Relaxed structures from a DFT study of W on Si's site in free-standing monolayer WSi2N4

They can include metastable forms and reference structures, such as a clean host or a free molecule. Learned potentials proposed many of the starting structures, and made any amorphous part.

A slab (N144Si71W37, charge -1, net moment 3 μB), relaxed in HSE06:
252
Lattice="17.3367 0 0 -8.6683 15.014 0 0 0 23" pbc="T T F"
N 1.446 0.833 7.923
N 4.332 0.834 7.921
N 7.222 0.834 7.912
N 10.115 0.834 7.913
N 13.004 0.833 7.918
N 15.892 0.833 7.926
N 0.001 3.336 7.926
N 2.886 3.335 7.926
N 5.776 3.336 7.913
N 8.669 3.336 7.907
N 11.561 3.336 7.914
N 14.45 3.335 7.923
N -1.443 5.838 7.918
N 1.443 5.836 7.923
N 4.332 5.837 7.913
N 7.223 5.838 7.903
N 10.114 5.838 7.903
N 13.005 5.836 7.914
N -2.888 8.34 7.913
N 0 8.339 7.918
N 2.889 8.339 7.913
N 5.778 8.341 7.906
N 8.668 8.342 7.903
N 11.558 8.341 7.907
N -4.335 10.845 7.912
N -1.445 10.843 7.915
N 1.445 10.843 7.915
N 4.335 10.845 7.913
N 7.224 10.847 7.913
N 10.112 10.846 7.913
N -5.78 13.348 7.921
N -2.891 13.347 7.917
N 0 13.346 7.915
N 2.892 13.347 7.918
N 5.781 13.348 7.923
N 8.668 13.349 7.926
Si 0.001 1.668 8.426
Si 2.888 1.668 8.428
Si 5.777 1.668 8.416
Si 8.669 1.668 8.41
Si 11.56 1.668 8.417
Si 14.447 1.667 8.426
Si -1.444 4.171 8.425
Si 1.443 4.169 8.432
Si 4.332 4.169 8.42
Si 7.223 4.17 8.406
Si 10.115 4.17 8.408
Si 13.005 4.169 8.422
Si -2.888 6.671 8.417
Si 0 6.671 8.424
Si 2.888 6.671 8.418
Si 5.778 6.672 8.406
Si 8.669 6.673 8.402
Si 11.559 6.672 8.408
Si -4.334 9.175 8.41
Si -1.444 9.174 8.416
Si 1.445 9.174 8.416
Si 4.334 9.175 8.409
Si 7.224 9.176 8.406
Si 10.113 9.176 8.406
Si -5.779 11.679 8.417
Si -2.89 11.678 8.415
Si 0 11.677 8.415
Si 2.89 11.678 8.416
Si 5.78 11.68 8.418
Si 8.668 11.68 8.42
Si -7.224 14.181 8.428
Si -4.336 14.181 8.423
Si -1.445 14.18 8.415
Si 1.446 14.18 8.416
Si 4.336 14.181 8.424
Si 7.224 14.182 8.432
N 5.777 1.668 10.146
N 8.669 1.667 10.139
N 11.56 1.668 10.147
N 4.33 4.169 10.15
N 7.223 4.171 10.136
N 10.115 4.171 10.137
N -2.888 6.671 10.147
N 2.888 6.67 10.147
N 5.779 6.672 10.135
N 8.668 6.673 10.131
N 11.558 6.671 10.137
N -4.333 9.175 10.139
N -1.444 9.174 10.146
N 1.444 9.174 10.146
N 4.333 9.176 10.138
N 7.225 9.176 10.135
N 10.112 9.176 10.136
N -5.779 11.679 10.146
N -2.889 11.678 10.145
N 0 11.677 10.145
N 2.89 11.679 10.146
N 5.781 11.68 10.147
N -1.445 14.18 10.145
N 1.446 14.18 10.146
N 0.006 1.665 10.151
N 2.89 1.668 10.158
N 14.44 1.663 10.154
N -1.444 4.18 10.154
N 1.445 4.171 10.163
N 13.006 4.168 10.152
N 0 6.669 10.154
N 8.667 11.682 10.15
N -7.223 14.179 10.158
N -4.336 14.181 10.152
N 4.338 14.181 10.154
N 7.223 14.179 10.163
W 2.889 0 11.405
W 5.78 0 11.39
W 8.669 0 11.385
W 11.558 0.001 11.392
W 14.448 0.002 11.409
W 1.453 2.503 11.404
W 4.336 2.502 11.397
W 7.225 2.504 11.38
W 10.112 2.504 11.381
W 13.002 2.501 11.4
W 15.884 2.507 11.378
W -2.889 5.005 11.4
W -0.001 5.003 11.409
W 2.889 5.006 11.401
W 5.78 5.005 11.381
W 8.668 5.006 11.375
W 11.558 5.005 11.384
W -1.445 7.506 11.392
W 1.445 7.507 11.391
W 4.337 7.507 11.379
W 7.225 7.506 11.375
W 10.112 7.506 11.375
W 13.001 7.507 11.381
W -2.89 10.009 11.386
W 0 10.009 11.388
W 2.89 10.009 11.386
W 5.78 10.007 11.379
W 8.668 10.008 11.381
W 11.557 10.007 11.38
W -7.222 12.51 11.397
W -4.334 12.511 11.39
W -1.445 12.512 11.388
W 1.445 12.512 11.388
W 4.334 12.511 11.391
W 7.223 12.512 11.401
W -8.665 15.007 11.404
N -0.012 1.675 12.59
N 5.791 1.672 12.626
N 8.669 1.672 12.622
N 11.546 1.673 12.627
N 4.343 4.174 12.632
N 7.227 4.174 12.619
N 10.108 4.174 12.62
N 12.996 4.174 12.639
N -2.899 6.681 12.627
N 0.001 6.678 12.638
N 2.901 6.684 12.626
N 5.784 6.674 12.619
N 8.668 6.673 12.617
N 11.552 6.676 12.62
N -4.337 9.173 12.622
N -1.446 9.177 12.63
N 1.446 9.177 12.631
N 4.338 9.173 12.621
N 7.225 9.17 12.619
N 10.112 9.171 12.619
N -5.776 11.665 12.627
N -2.889 11.675 12.63
N 0 11.678 12.63
N 2.889 11.675 12.631
N 5.775 11.662 12.626
N 8.67 11.668 12.632
N -4.329 14.177 12.637
N -1.442 14.18 12.63
N 1.443 14.18 12.63
N 4.33 14.177 12.638
N 2.898 1.669 12.651
N 14.452 1.671 12.651
N -1.445 4.165 12.651
N 1.444 4.174 12.668
N -7.22 14.172 12.651
N 7.22 14.178 12.669
Si 8.668 6.673 14.349
Si 2.914 1.646 14.408
Si 5.801 1.668 14.361
Si 8.672 1.669 14.356
Si 11.546 1.671 14.362
Si 14.462 1.684 14.416
Si -1.451 4.15 14.416
Si 1.483 4.232 14.429
Si 4.345 4.171 14.367
Si 7.227 4.173 14.352
Si 10.105 4.173 14.353
Si 12.982 4.182 14.382
Si -2.897 6.681 14.362
Si -0.008 6.675 14.378
Si 2.908 6.701 14.358
Si 5.784 6.674 14.352
Si 11.551 6.678 14.353
Si -4.333 9.172 14.356
Si -1.446 9.176 14.365
Si 1.443 9.178 14.365
Si 4.335 9.174 14.353
Si 7.226 9.17 14.352
Si 10.113 9.171 14.352
Si 5.763 11.647 14.358
Si -5.768 11.658 14.361
Si -2.887 11.675 14.364
Si 0 11.678 14.364
Si 2.886 11.678 14.365
Si 8.673 11.668 14.367
Si 7.189 14.116 14.429
Si -7.192 14.169 14.408
Si -4.328 14.176 14.377
Si -1.441 14.179 14.364
Si 1.443 14.181 14.365
Si 4.328 14.186 14.378
W -0.147 1.753 14.496
N 7.227 5.841 14.848
N 10.107 5.842 14.848
N 5.781 8.34 14.849
N 8.669 8.337 14.849
N 4.393 0.829 14.863
N 7.24 0.832 14.857
N 10.102 0.834 14.857
N 12.963 0.841 14.852
N 2.919 3.343 14.879
N 5.794 3.339 14.855
N 8.665 3.339 14.85
N 11.533 3.342 14.856
N 14.389 3.37 14.929
N 4.346 5.848 14.852
N -1.471 5.87 14.852
N 1.479 5.913 14.867
N 12.985 5.858 14.856
N 11.554 8.342 14.85
N -2.895 8.35 14.857
N -0.002 8.352 14.862
N 2.898 8.36 14.858
N -4.324 10.83 14.857
N -1.443 10.844 14.86
N 1.442 10.845 14.861
N 4.322 10.827 14.858
N 7.222 10.829 14.852
N 10.118 10.828 14.855
N -5.745 13.297 14.863
N -2.877 13.339 14.862
N 0.001 13.344 14.86
N 2.879 13.342 14.862
N 5.732 13.279 14.867
N 8.677 13.316 14.879
N 1.632 0.726 14.989
N 15.665 0.647 15.097
N 0.048 3.626 15.097

A slab (N144Si71W37, charge -2, net moment 2 μB), relaxed in HSE06:
252
Lattice="17.3367 0 0 -8.6683 15.014 0 0 0 23" pbc="T T F"
N 1.444 0.834 7.922
N 4.333 0.834 7.914
N 7.222 0.834 7.909
N 10.115 0.834 7.908
N 13.005 0.834 7.916
N 15.891 0.834 7.919
N -0.001 3.337 7.922
N 2.887 3.335 7.919
N 5.776 3.336 7.91
N 8.668 3.336 7.903
N 11.561 3.336 7.909
N 14.451 3.335 7.922
N -1.443 5.836 7.919
N 1.443 5.838 7.914
N 4.332 5.836 7.91
N 7.223 5.838 7.899
N 10.114 5.838 7.899
N 13.005 5.837 7.909
N -2.888 8.339 7.909
N 0 8.339 7.914
N 2.889 8.34 7.909
N 5.778 8.341 7.903
N 8.668 8.342 7.899
N 11.558 8.341 7.902
N -4.335 10.845 7.909
N -1.445 10.843 7.911
N 1.445 10.843 7.911
N 4.335 10.845 7.908
N 7.225 10.847 7.909
N 10.112 10.847 7.909
N -5.781 13.349 7.919
N -2.892 13.347 7.914
N 0 13.346 7.911
N 2.891 13.347 7.913
N 5.78 13.348 7.917
N 8.669 13.349 7.922
Si -0.001 1.668 8.43
Si 2.889 1.667 8.43
Si 5.777 1.668 8.422
Si 8.668 1.668 8.414
Si 11.559 1.668 8.421
Si 14.449 1.668 8.432
Si -1.443 4.17 8.437
Si 1.444 4.171 8.43
Si 4.332 4.169 8.427
Si 7.222 4.17 8.412
Si 10.114 4.17 8.411
Si 13.005 4.17 8.424
Si -2.888 6.671 8.422
Si 0 6.671 8.428
Si 2.888 6.671 8.422
Si 5.778 6.672 8.412
Si 8.668 6.673 8.406
Si 11.559 6.672 8.41
Si -4.334 9.176 8.413
Si -1.444 9.174 8.42
Si 1.445 9.174 8.42
Si 4.334 9.175 8.414
Si 7.224 9.176 8.41
Si 10.113 9.176 8.41
Si -5.78 11.68 8.422
Si -2.89 11.678 8.42
Si 0 11.678 8.42
Si 2.89 11.678 8.42
Si 5.78 11.679 8.421
Si 8.669 11.681 8.424
Si -7.224 14.182 8.437
Si -4.336 14.182 8.429
Si -1.446 14.181 8.42
Si 1.445 14.18 8.42
Si 4.336 14.181 8.427
Si 7.224 14.182 8.432
N 5.776 1.67 10.147
N 8.666 1.667 10.139
N 11.561 1.667 10.146
N 7.223 4.17 10.137
N 10.115 4.173 10.136
N -2.887 6.671 10.147
N 2.889 6.669 10.147
N 5.78 6.673 10.137
N 8.667 6.673 10.132
N 11.559 6.67 10.136
N -4.335 9.176 10.139
N -1.443 9.173 10.146
N 1.445 9.176 10.146
N 4.331 9.175 10.139
N 7.226 9.175 10.136
N 10.113 9.178 10.136
N -5.78 11.679 10.148
N -2.889 11.681 10.146
N -0.002 11.677 10.146
N 2.891 11.677 10.146
N 5.78 11.681 10.146
N -1.445 14.179 10.146
N 1.446 14.182 10.146
N -0.007 1.665 10.152
N 2.897 1.662 10.155
N 14.448 1.67 10.158
N -1.443 4.17 10.164
N 1.444 4.18 10.155
N 4.328 4.168 10.153
N 13.006 4.169 10.15
N -0.002 6.668 10.155
N 8.668 11.682 10.151
N -7.223 14.182 10.164
N -4.34 14.182 10.155
N 4.335 14.181 10.153
N 7.225 14.179 10.159
W 2.889 0.003 11.409
W 5.778 0.001 11.39
W 8.668 0.001 11.384
W 11.558 0.001 11.389
W 14.448 0 11.404
W 1.452 2.507 11.379
W 4.334 2.501 11.4
W 7.224 2.505 11.379
W 10.111 2.504 11.379
W 13.001 2.502 11.395
W 15.884 2.503 11.403
W -2.888 5.006 11.4
W 0.002 5.003 11.408
W 2.888 5.006 11.4
W 5.779 5.005 11.383
W 8.669 5.006 11.374
W 11.557 5.005 11.38
W -1.445 7.507 11.39
W 1.445 7.506 11.39
W 4.337 7.507 11.379
W 7.225 7.507 11.374
W 10.112 7.507 11.374
W 13 7.507 11.378
W -2.89 10.009 11.384
W 0 10.009 11.387
W 2.89 10.009 11.384
W 5.78 10.007 11.378
W 8.668 10.009 11.38
W 11.557 10.007 11.378
W -7.222 12.512 11.401
W -4.335 12.511 11.39
W -1.445 12.512 11.387
W 1.445 12.512 11.387
W 4.334 12.511 11.389
W 7.223 12.511 11.395
W 8.665 15.007 11.404
N 0.009 1.675 12.585
N 2.886 1.669 12.649
N 5.791 1.675 12.624
N 8.666 1.672 12.619
N 11.547 1.671 12.623
N 14.439 1.671 12.649
N 1.445 4.168 12.649
N 4.339 4.174 12.637
N 7.23 4.173 12.617
N 10.111 4.176 12.616
N 12.992 4.174 12.629
N -2.9 6.685 12.623
N -0.002 6.678 12.635
N 2.901 6.68 12.624
N 5.785 6.678 12.617
N 8.667 6.673 12.614
N 11.555 6.673 12.616
N -4.34 9.173 12.618
N -1.445 9.175 12.627
N 1.447 9.178 12.627
N 4.336 9.173 12.619
N 7.226 9.17 12.616
N 10.113 9.172 12.616
N -5.774 11.662 12.623
N -2.888 11.677 12.627
N -0.002 11.677 12.627
N 2.89 11.674 12.626
N 5.777 11.667 12.623
N 8.665 11.668 12.629
N -4.332 14.177 12.635
N -1.442 14.18 12.627
N 1.443 14.182 12.626
N 4.328 14.177 12.634
N 7.221 14.171 12.649
N -1.442 4.173 12.666
N -7.219 14.181 12.667
Si 8.665 1.669 14.349
Si 7.232 4.174 14.346
Si 10.11 4.173 14.345
Si 5.786 6.678 14.346
Si 8.669 6.673 14.342
Si 11.553 6.674 14.345
Si -4.335 9.175 14.347
Si 4.334 9.172 14.349
Si 7.224 9.171 14.345
Si 10.111 9.17 14.345
Si 14.424 1.646 14.401
Si 2.873 1.685 14.411
Si 5.79 1.671 14.356
Si 11.536 1.668 14.354
Si 1.451 4.148 14.411
Si -1.482 4.232 14.423
Si 4.355 4.183 14.375
Si 12.992 4.171 14.361
Si -2.908 6.702 14.352
Si 0.008 6.675 14.372
Si 2.897 6.681 14.356
Si -1.443 9.178 14.358
Si 1.446 9.176 14.358
Si -5.763 11.648 14.352
Si -2.886 11.678 14.358
Si 0.001 11.678 14.357
Si 2.887 11.675 14.357
Si 5.768 11.659 14.354
Si 8.664 11.668 14.361
Si -7.189 14.117 14.423
Si -4.328 14.186 14.372
Si -1.443 14.181 14.358
Si 1.441 14.179 14.357
Si 4.328 14.176 14.371
Si 7.193 14.171 14.401
W 0.15 1.755 14.489
N 7.23 5.842 14.849
N 10.109 5.841 14.85
N 8.668 8.337 14.85
N 11.555 8.34 14.85
N 4.374 0.841 14.854
N 7.234 0.834 14.858
N 10.096 0.833 14.858
N 12.944 0.83 14.865
N 5.805 3.342 14.857
N 8.672 3.339 14.852
N 11.542 3.34 14.856
N 14.417 3.344 14.881
N 2.949 3.371 14.933
N 12.991 5.848 14.854
N -1.479 5.913 14.868
N 1.471 5.87 14.854
N 4.352 5.859 14.857
N 5.783 8.343 14.851
N -2.898 8.36 14.859
N 0.002 8.353 14.864
N 2.895 8.351 14.858
N -4.322 10.827 14.859
N -1.442 10.845 14.862
N 1.443 10.844 14.861
N 4.325 10.83 14.858
N 7.219 10.828 14.856
N 10.115 10.829 14.854
N -5.732 13.279 14.868
N -2.878 13.342 14.864
N 0 13.344 14.861
N 2.877 13.339 14.863
N 5.746 13.298 14.865
N 8.66 13.316 14.881
N 15.706 0.727 14.99
N 1.671 0.647 15.101
N -0.049 3.626 15.101

A slab (N144Si71W37, charge -2, net moment 4 μB), relaxed in HSE06:
252
Lattice="17.3367 0 0 -8.6683 15.014 0 0 0 23" pbc="T T F"
N 7.223 5.839 7.846
N 10.115 5.838 7.848
N 8.669 8.343 7.848
N 1.445 0.834 7.874
N 4.331 0.834 7.868
N 7.222 0.833 7.858
N 10.116 0.834 7.86
N 13.006 0.834 7.87
N 15.891 0.834 7.877
N -0.001 3.337 7.874
N 2.885 3.334 7.872
N 5.775 3.335 7.857
N 8.669 3.336 7.851
N 11.562 3.335 7.862
N 14.45 3.334 7.877
N -1.444 5.836 7.869
N 1.442 5.836 7.867
N 4.331 5.837 7.857
N 13.005 5.835 7.863
N -2.889 8.339 7.862
N -0.001 8.338 7.866
N 2.888 8.34 7.858
N 5.778 8.342 7.851
N 11.558 8.342 7.855
N -4.336 10.845 7.862
N -1.446 10.843 7.864
N 1.445 10.843 7.862
N 4.335 10.846 7.86
N 7.225 10.848 7.862
N 10.111 10.848 7.863
N -5.781 13.348 7.869
N -2.892 13.347 7.866
N 0 13.346 7.862
N 2.892 13.347 7.866
N 5.78 13.349 7.87
N 8.668 13.35 7.877
Si 0 1.668 8.386
Si 2.887 1.667 8.388
Si 5.776 1.667 8.37
Si 8.669 1.667 8.362
Si 11.562 1.667 8.373
Si 14.449 1.667 8.392
Si -1.443 4.169 8.39
Si 1.442 4.169 8.388
Si 4.33 4.168 8.372
Si 7.222 4.17 8.356
Si 10.116 4.17 8.359
Si 13.007 4.168 8.38
Si -2.887 6.67 8.375
Si -0.001 6.669 8.38
Si 2.887 6.671 8.37
Si 5.777 6.672 8.356
Si 8.669 6.673 8.353
Si 11.56 6.672 8.361
Si -4.334 9.175 8.366
Si -1.445 9.173 8.372
Si 1.444 9.174 8.37
Si 4.333 9.176 8.362
Si 7.224 9.178 8.359
Si 10.113 9.178 8.361
Si -5.781 11.681 8.375
Si -2.891 11.678 8.372
Si 0 11.677 8.37
Si 2.89 11.679 8.371
Si 5.78 11.682 8.374
Si 8.668 11.683 8.38
Si -7.225 14.182 8.39
Si -4.338 14.181 8.38
Si -1.446 14.18 8.37
Si 1.446 14.18 8.371
Si 4.337 14.182 8.382
Si 7.223 14.183 8.392
N 0.002 1.67 10.105
N 2.891 1.665 10.112
N 5.776 1.667 10.095
N 8.668 1.666 10.087
N 11.562 1.668 10.099
N 14.444 1.663 10.116
N -1.443 4.175 10.114
N 1.442 4.174 10.112
N 4.33 4.168 10.098
N 7.223 4.171 10.082
N 10.115 4.172 10.085
N 13.008 4.167 10.106
N -2.888 6.669 10.101
N -0.001 6.669 10.106
N 2.887 6.671 10.095
N 5.779 6.672 10.082
N 8.669 6.673 10.079
N 11.559 6.671 10.087
N -4.333 9.176 10.092
N -1.445 9.174 10.098
N 1.443 9.175 10.097
N 4.332 9.177 10.087
N 7.226 9.177 10.085
N 10.112 9.177 10.087
N -5.781 11.681 10.101
N -2.891 11.678 10.098
N -0.001 11.677 10.097
N 2.889 11.679 10.097
N 5.78 11.681 10.099
N 8.667 11.684 10.106
N -7.219 14.179 10.114
N -4.338 14.181 10.107
N -1.446 14.179 10.097
N 1.445 14.179 10.097
N 4.338 14.182 10.108
N 7.217 14.18 10.116
W 5.778 0.001 11.343
W 8.668 0 11.337
W 11.558 0.001 11.345
W 4.334 2.502 11.349
W 7.225 2.504 11.328
W 10.112 2.504 11.329
W 2.889 5.005 11.349
W 5.779 5.005 11.329
W 8.668 5.006 11.323
W 11.558 5.004 11.335
W -1.445 7.505 11.346
W 1.445 7.506 11.343
W 4.336 7.507 11.328
W 7.225 7.506 11.323
W 10.112 7.507 11.325
W 13.001 7.506 11.334
W -2.89 10.009 11.339
W -0.001 10.009 11.341
W 2.889 10.009 11.337
W 5.78 10.007 11.329
W 8.668 10.01 11.335
W 11.556 10.008 11.334
W -4.336 12.512 11.346
W -1.446 12.512 11.341
W 1.445 12.512 11.341
W 4.335 12.511 11.345
W 0 0.002 11.353
W 2.886 0.001 11.364
W 14.449 0.001 11.369
W -1.443 2.501 11.353
W 1.445 2.503 11.356
W 13.004 2.499 11.358
W -2.887 5.002 11.357
W -0.001 5.001 11.363
W -7.225 12.515 11.357
W 7.222 12.515 11.358
N 0.004 1.671 12.559
N 2.894 1.671 12.61
N 5.794 1.674 12.575
N 8.667 1.673 12.571
N 11.539 1.674 12.577
N 14.451 1.667 12.619
N -1.444 4.164 12.611
N 1.449 4.173 12.61
N 4.344 4.177 12.58
N 7.227 4.175 12.566
N 10.106 4.175 12.568
N 12.994 4.175 12.592
N -2.9 6.681 12.581
N 0.001 6.678 12.591
N 2.903 6.683 12.575
N 5.784 6.674 12.566
N 8.667 6.672 12.565
N 11.551 6.675 12.571
N -4.338 9.173 12.576
N -1.447 9.177 12.584
N 1.446 9.176 12.582
N 4.338 9.172 12.571
N 7.224 9.167 12.568
N 10.111 9.168 12.571
N -5.777 11.664 12.581
N -2.889 11.675 12.584
N -0.001 11.677 12.583
N 2.888 11.674 12.583
N 5.775 11.659 12.577
N 8.668 11.668 12.592
N -7.23 14.184 12.611
N -4.329 14.178 12.591
N -1.443 14.181 12.582
N 1.441 14.18 12.583
N 4.327 14.176 12.593
N 7.224 14.184 12.619
Si 5.804 1.669 14.308
Si 8.668 1.669 14.303
Si 11.535 1.67 14.311
Si 4.34 4.174 14.316
Si 7.226 4.174 14.298
Si 10.106 4.174 14.3
Si 12.989 4.18 14.333
Si -2.895 6.679 14.317
Si -0.005 6.664 14.334
Si 2.903 6.694 14.308
Si 5.783 6.673 14.298
Si 8.668 6.673 14.296
Si 11.553 6.677 14.303
Si -4.335 9.175 14.309
Si -1.446 9.174 14.318
Si 1.442 9.175 14.317
Si 4.335 9.175 14.303
Si 7.223 9.168 14.301
Si 10.114 9.169 14.303
Si -5.777 11.67 14.317
Si -2.891 11.677 14.318
Si -0.001 11.677 14.316
Si 2.889 11.678 14.318
Si 5.769 11.657 14.311
Si 8.669 11.662 14.334
Si -4.345 14.18 14.334
Si -1.446 14.178 14.317
Si 1.445 14.179 14.318
Si 4.344 14.185 14.337
Si 2.923 1.659 14.372
Si 14.446 1.677 14.396
Si -1.431 4.139 14.379
Si 1.454 4.204 14.372
Si -7.244 14.208 14.379
Si 7.231 14.174 14.396
W -0.133 1.591 14.543
N 4.408 0.834 14.814
N 7.242 0.833 14.81
N 10.092 0.834 14.811
N 12.93 0.84 14.808
N 5.796 3.343 14.804
N 8.665 3.34 14.801
N 11.531 3.343 14.808
N 2.922 3.356 14.834
N 7.227 5.841 14.799
N 10.106 5.842 14.8
N -1.472 5.872 14.812
N 1.481 5.903 14.814
N 4.348 5.85 14.804
N 12.985 5.858 14.811
N -0.002 8.35 14.818
N 5.78 8.336 14.801
N 8.668 8.334 14.8
N 11.555 8.339 14.805
N -2.896 8.352 14.813
N 2.898 8.358 14.81
N -4.329 10.832 14.813
N -1.445 10.844 14.816
N 1.441 10.844 14.815
N 4.323 10.826 14.811
N 7.216 10.817 14.808
N 10.12 10.818 14.811
N -5.764 13.306 14.812
N -2.883 13.34 14.818
N -0.002 13.343 14.815
N 2.88 13.34 14.818
N 5.748 13.281 14.808
N 14.394 3.373 14.88
N 8.673 13.281 14.881
N 1.707 0.728 15.032
N 0.039 3.617 15.033
N 15.547 0.635 15.154

A slab (N144Si71W37, charge +2), relaxed in rev-vdW-DF2:
252
Lattice="17.4433 0 0 -8.7216 15.1063 0 0 0 23" pbc="T T F"
N 1.452 0.84 8
N 4.359 0.84 7.994
N 7.267 0.84 7.99
N 10.176 0.84 7.991
N 13.084 0.84 7.995
N 15.991 0.84 8
N 0 3.355 8
N 2.907 3.357 7.993
N 5.813 3.357 7.99
N 8.722 3.357 7.987
N 11.63 3.357 7.991
N 14.537 3.357 7.993
N -1.453 5.873 7.995
N 1.453 5.873 7.995
N 4.36 5.874 7.99
N 7.268 5.875 7.985
N 10.175 5.875 7.986
N 13.083 5.874 7.991
N -2.907 8.391 7.99
N 0 8.391 7.992
N 2.907 8.391 7.99
N 5.815 8.392 7.987
N 8.722 8.393 7.986
N 11.629 8.392 7.987
N -4.362 10.911 7.99
N -1.454 10.91 7.991
N 1.454 10.91 7.991
N 4.362 10.911 7.991
N 7.269 10.911 7.991
N 10.174 10.911 7.99
N -5.816 13.429 7.994
N -2.909 13.429 7.992
N 0 13.428 7.991
N 2.909 13.429 7.992
N 5.816 13.429 7.995
N 8.722 13.429 7.993
Si 0 1.679 8.48
Si 2.909 1.68 8.471
Si 5.816 1.68 8.473
Si 8.722 1.68 8.471
Si 11.627 1.68 8.473
Si 14.535 1.679 8.472
Si -1.455 4.197 8.471
Si 1.455 4.197 8.471
Si 4.363 4.197 8.472
Si 7.269 4.197 8.47
Si 10.174 4.197 8.47
Si 13.08 4.197 8.473
Si -2.909 6.715 8.473
Si 0 6.715 8.474
Si 2.909 6.715 8.473
Si 5.816 6.714 8.47
Si 8.722 6.714 8.468
Si 11.627 6.714 8.47
Si -4.362 9.231 8.471
Si -1.454 9.232 8.473
Si 1.454 9.232 8.473
Si 4.362 9.231 8.471
Si 7.269 9.23 8.47
Si 10.175 9.23 8.47
Si -5.815 11.748 8.472
Si -2.907 11.749 8.473
Si 0 11.749 8.474
Si 2.907 11.749 8.473
Si 5.815 11.748 8.473
Si 8.722 11.747 8.472
Si -7.268 14.266 8.471
Si -4.36 14.267 8.474
Si -1.453 14.267 8.473
Si 1.453 14.267 8.474
Si 4.36 14.267 8.474
Si 7.268 14.266 8.472
N 0 1.679 10.24
N 2.904 1.684 10.228
N 5.813 1.68 10.225
N 8.722 1.68 10.221
N 11.63 1.68 10.225
N 14.539 1.684 10.229
N -1.457 4.191 10.228
N 1.457 4.191 10.228
N 4.359 4.195 10.226
N 7.268 4.197 10.22
N 10.176 4.197 10.221
N 13.084 4.195 10.227
N -2.908 6.711 10.225
N 0 6.71 10.227
N 2.908 6.712 10.225
N 5.815 6.713 10.22
N 8.722 6.714 10.219
N 11.628 6.713 10.221
N -4.362 9.231 10.221
N -1.454 9.23 10.224
N 1.454 9.23 10.224
N 4.362 9.231 10.221
N 7.269 9.232 10.221
N 10.174 9.231 10.22
N -5.817 11.75 10.225
N 0 11.749 10.224
N -2.909 11.75 10.224
N 2.909 11.75 10.224
N 5.817 11.75 10.225
N 8.722 11.751 10.226
N -7.274 14.267 10.228
N -4.364 14.269 10.226
N -1.455 14.268 10.224
N 1.455 14.268 10.224
N 4.364 14.269 10.227
N 7.274 14.267 10.229
W 2.908 -0.001 11.477
W 5.816 0 11.477
W 8.722 0.001 11.475
W 11.627 0 11.477
W 14.534 -0.001 11.477
W 1.465 2.524 11.483
W 4.367 2.52 11.481
W 7.271 2.52 11.473
W 10.173 2.52 11.473
W 13.076 2.52 11.481
W 15.978 2.524 11.483
W 0 5.037 11.477
W 2.912 5.04 11.481
W 5.817 5.037 11.475
W 8.722 5.037 11.472
W 11.626 5.037 11.475
W 14.531 5.04 11.481
W -1.455 7.555 11.477
W 1.455 7.555 11.477
W 4.364 7.554 11.473
W 7.269 7.552 11.472
W 10.174 7.552 11.472
W 13.079 7.554 11.473
W -2.908 10.071 11.474
W 0 10.071 11.476
W 2.908 10.071 11.475
W 5.815 10.068 11.473
W 8.722 10.068 11.475
W 11.628 10.068 11.473
W -4.36 12.587 11.477
W -1.453 12.589 11.476
W 1.454 12.589 11.476
W 4.36 12.587 11.477
W 7.267 12.583 11.481
W 10.177 12.582 11.481
W 8.722 15.093 11.483
N 2.907 1.672 12.736
N 5.821 1.68 12.729
N 8.722 1.681 12.727
N 11.622 1.68 12.73
N 14.536 1.672 12.737
N -1.448 4.199 12.736
N 1.448 4.199 12.736
N 4.365 4.199 12.733
N 7.27 4.198 12.727
N 10.174 4.198 12.727
N 13.078 4.199 12.734
N -2.912 6.719 12.729
N 0 6.712 12.732
N 2.912 6.719 12.729
N 5.817 6.715 12.727
N 8.722 6.714 12.726
N 11.626 6.714 12.727
N -4.363 9.231 12.726
N -1.455 9.232 12.729
N 1.455 9.232 12.729
N 4.363 9.231 12.726
N 7.269 9.229 12.727
N 10.175 9.229 12.727
N -5.812 11.743 12.729
N -2.908 11.749 12.729
N 0 11.749 12.728
N 2.907 11.749 12.729
N 5.812 11.743 12.73
N 8.722 11.745 12.733
N -7.263 14.271 12.736
N -4.362 14.268 12.732
N -1.453 14.268 12.729
N 1.453 14.268 12.729
N 4.362 14.268 12.733
N 7.262 14.271 12.737
N -0.001 1.679 12.778
Si 3.014 1.698 14.46
Si 5.851 1.682 14.473
Si 8.722 1.681 14.472
Si 11.592 1.681 14.474
Si 14.429 1.698 14.461
Si 4.392 4.214 14.477
Si 7.277 4.202 14.473
Si 10.166 4.202 14.473
Si 13.051 4.214 14.477
Si -1.524 4.278 14.46
Si 1.524 4.279 14.46
Si -2.929 6.744 14.473
Si 0 6.742 14.474
Si 2.928 6.744 14.473
Si 5.824 6.719 14.473
Si 8.722 6.714 14.473
Si 11.619 6.719 14.473
Si -4.363 9.231 14.472
Si -1.455 9.24 14.475
Si 1.454 9.24 14.475
Si 4.363 9.231 14.472
Si 7.269 9.221 14.473
Si 10.175 9.221 14.473
Si -5.799 11.716 14.473
Si -2.9 11.744 14.475
Si 0 11.749 14.475
Si 2.9 11.744 14.475
Si 5.799 11.716 14.474
Si 8.722 11.714 14.477
Si -7.232 14.165 14.46
Si 7.231 14.166 14.461
Si -4.336 14.253 14.474
Si -1.445 14.263 14.475
Si 1.445 14.263 14.475
Si 4.336 14.253 14.475
W -0.001 1.678 14.636
N 1.586 0.763 15.011
N 4.406 0.832 14.974
N 7.281 0.835 14.967
N 10.162 0.835 14.968
N 13.037 0.831 14.975
N 15.857 0.763 15.015
N 2.921 3.365 14.972
N 5.826 3.358 14.967
N 8.722 3.357 14.964
N 11.617 3.358 14.967
N 14.522 3.364 14.973
N 0 3.509 15.011
N -1.47 5.917 14.973
N 1.47 5.917 14.974
N 4.368 5.884 14.967
N 7.271 5.876 14.964
N 10.173 5.876 14.964
N 13.076 5.884 14.967
N -2.91 8.406 14.967
N 0 8.405 14.967
N 2.91 8.406 14.967
N 5.815 8.392 14.963
N 8.722 8.389 14.964
N 11.629 8.392 14.963
N -4.351 10.901 14.967
N -1.451 10.912 14.966
N 1.451 10.912 14.966
N 4.35 10.901 14.967
N 7.264 10.9 14.967
N 10.18 10.9 14.967
N -5.786 13.393 14.973
N -2.896 13.422 14.967
N 0 13.424 14.966
N 2.896 13.421 14.967
N 5.785 13.393 14.975
N 8.722 13.413 14.971
